Relaxed surfaces of CdBaO2 (I-42d)

Miller indices refer to the conventional cell with roughly a = 6.3 Å, c = 7.3 Å. A slab's termination, or an adsorbate's site, needn't be the most stable one. Unless it was free, the lattice is the bulk crystal's, which may come from another functional.

A (101) slab (12 Ba, 12 Cd and 24 O atoms), relaxed in r2SCAN with the first 18 atoms held:
48
Lattice="6.1941 0 0 0 9.8492 0 0 0 30.2476" pbc="T T F"
O 4.345 3.317 12.716
O 1.248 8.242 12.716
Ba 0 1.599 13.318
Ba 3.097 6.524 13.318
O 1.549 4.617 14.154
O 4.646 9.541 14.154
Cd 3.097 3.088 14.522
Cd 0 8.012 14.522
O 1.849 1.37 15.124
O 4.946 6.294 15.124
Cd 0 4.576 15.726
Cd 3.097 9.501 15.726
O 4.646 3.047 16.094
O 1.549 7.972 16.094
Ba 0 1.14 16.93
Ba 3.097 6.065 16.93
O 1.248 4.347 17.532
O 4.345 9.271 17.532
O 1.285 2.414 8.007
Ba 0.57 4.681 8.207
Ba 3.016 0.808 8.508
O 1.777 8.737 9.436
O 5.021 3.808 9.636
Cd 0.034 1.926 9.742
Cd 2.954 7.1 10.002
O 4.888 0.367 10.337
O 1.895 5.262 10.259
Cd 3.198 3.546 10.833
Cd 0.041 8.533 10.832
O 1.642 2.04 11.251
O 4.645 7.064 11.265
Ba 6.16 5.024 11.981
Ba 3.095 0.14 12.152
Ba 6.192 7.524 18.095
Ba 3.062 2.64 18.267
O 1.548 0.6 18.982
O 4.739 5.624 18.996
Cd 0.101 4.118 19.415
Cd 3.138 8.98 19.416
O 1.791 7.297 19.911
O 4.992 2.402 19.989
Cd 6.052 0.564 20.245
Cd 3.131 5.738 20.506
O 1.924 3.856 20.612
O 4.874 8.776 20.812
Ba 6.113 6.856 21.74
Ba 3.667 2.983 22.041
O 4.382 5.25 22.241

A (102) slab (14 Ba, 14 Cd and 28 O atoms), relaxed in r2SCAN with the first 24 atoms held:
56
Lattice="6.1941 0 0 0 14.5639 0 0 0 25.8867" pbc="T T F"
O 1.549 8.737 11.157
Ba 3.097 3.02 11.315
O 1.248 4.84 11.315
Ba 3.097 6.661 11.315
Cd 3.097 10.302 11.315
O 1.849 12.122 11.315
Cd 3.097 13.943 11.315
O 1.549 0.944 11.473
O 4.646 13.385 12.785
Cd 0 0.385 12.943
O 4.946 2.206 12.943
Cd 0 4.026 12.943
Ba 0 7.667 12.943
O 4.345 9.488 12.943
Ba 0 11.308 12.943
O 4.646 5.591 13.101
O 1.549 3.468 14.414
Ba 3.097 1.392 14.572
Cd 3.097 5.033 14.572
O 1.849 6.854 14.572
Cd 3.097 8.674 14.572
Ba 3.097 12.315 14.572
O 1.248 14.135 14.572
O 1.549 10.239 14.73
Ba 3.042 11.989 7.844
O 1.455 13.796 7.965
Ba 3.127 8.438 8.217
O 1.4 10.308 8.225
Cd 2.763 0.794 8.394
Cd 2.948 4.618 8.396
O 1.873 6.383 8.536
O 2.043 2.723 8.604
O 4.697 4.165 9.535
O 4.372 14.536 9.528
Cd 0.053 5.723 9.64
Cd 0.057 9.255 9.586
O 4.475 10.653 9.571
Ba 0.004 12.699 9.641
Ba 6.095 2.011 9.653
O 4.97 7.494 9.771
O 4.97 11.481 16.116
Ba 6.095 2.401 16.233
Ba 0.004 6.276 16.245
Cd 0.053 13.252 16.246
O 4.475 8.323 16.316
Cd 0.057 9.72 16.3
O 4.697 0.247 16.352
O 4.372 4.439 16.358
O 2.043 1.689 17.283
O 1.873 12.592 17.35
Cd 2.763 3.618 17.492
Cd 2.948 14.358 17.491
O 1.4 8.668 17.661
Ba 3.127 10.538 17.67
O 1.455 5.18 17.921
Ba 3.042 6.987 18.043

A (103) slab (20 Ba, 20 Cd and 40 O atoms), relaxed in r2SCAN with the first 30 atoms held:
80
Lattice="10.5155 0 0 -3.6486 11.8387 0 0 0 27.6002" pbc="T T F"
O 3.922 5.756 11.735
O 2.098 11.675 11.735
Cd 6.007 5.092 12.03
Cd 4.182 11.011 12.03
O 8.826 1.1 12.44
O 7.002 7.019 12.44
Ba 0.749 0.231 12.62
Ba -1.075 6.15 12.62
O 1.921 2.527 12.915
O 0.097 8.446 12.915
Ba 4.182 1.289 13.21
Ba 2.358 7.208 13.21
O 5.709 3.38 13.391
O 3.884 9.299 13.391
Cd 7.616 2.347 13.8
Cd 5.792 8.266 13.8
O 8.965 4.069 14.095
O 7.141 9.988 14.095
Cd 0.534 3.405 14.39
Cd -1.29 9.325 14.39
O 1.529 5.332 14.8
O -0.295 11.252 14.8
Ba 3.967 4.463 14.98
Ba 2.143 10.383 14.98
O 6.964 0.84 15.275
O 5.14 6.76 15.275
Ba 7.401 5.522 15.57
Ba 5.577 11.441 15.57
O 0.236 1.693 15.751
O -1.588 7.612 15.751
Ba 3.797 4.127 7.919
O 0.54 11.656 8.261
O 2.352 5.888 8.426
Ba -0.59 9.508 8.399
O 5.547 5.725 8.533
Ba 2.807 10.826 8.588
O 7.787 1.031 8.877
Cd 7.482 5.829 9.233
Cd 9.536 0.021 9.443
Cd 0.669 6.578 9.52
O -1.478 7.256 9.498
Cd 2.805 0.779 9.623
Ba 3.982 7.343 9.744
O 1.479 8.772 9.652
O 0.687 1.142 9.93
O 3.756 2.704 10.064
O 5.157 9.953 10.168
Ba 6.259 2.161 10.417
O 7.672 4.314 10.792
O -1.246 10.67 10.79
Ba -0.636 3.074 10.859
Ba 7.461 8.896 10.934
O 0.77 5.205 11.234
Cd 2.621 4.034 11.378
Cd 0.744 9.932 11.452
Cd 2.118 0.534 16.105
O 3.555 2.22 16.09
Cd 0.311 6.565 16.143
O 1.62 8.281 16.378
Cd 5.53 1.631 16.787
Cd 3.613 7.543 16.772
O 4.516 9.505 17.013
O 6.411 3.626 17.226
Ba 6.93 8.805 17.216
Ba 1.906 3.538 17.486
Ba 8.92 2.794 17.661
O -2.124 10.897 17.722
O -0.205 5.142 17.823
O 1.7 11.575 17.903
Ba 0.148 9.674 18.076
O 3.343 5.741 18.204
O 9.054 0.383 18.259
Cd 5.349 5.132 18.257
O 6.935 6.56 18.298
Cd 3.671 11.089 18.251
Cd -1.598 6.551 18.796
Cd 0.617 0.573 18.873
O 0.668 2.594 19.302
O -0.075 7.645 19.697
Ba 1.382 5.826 19.869
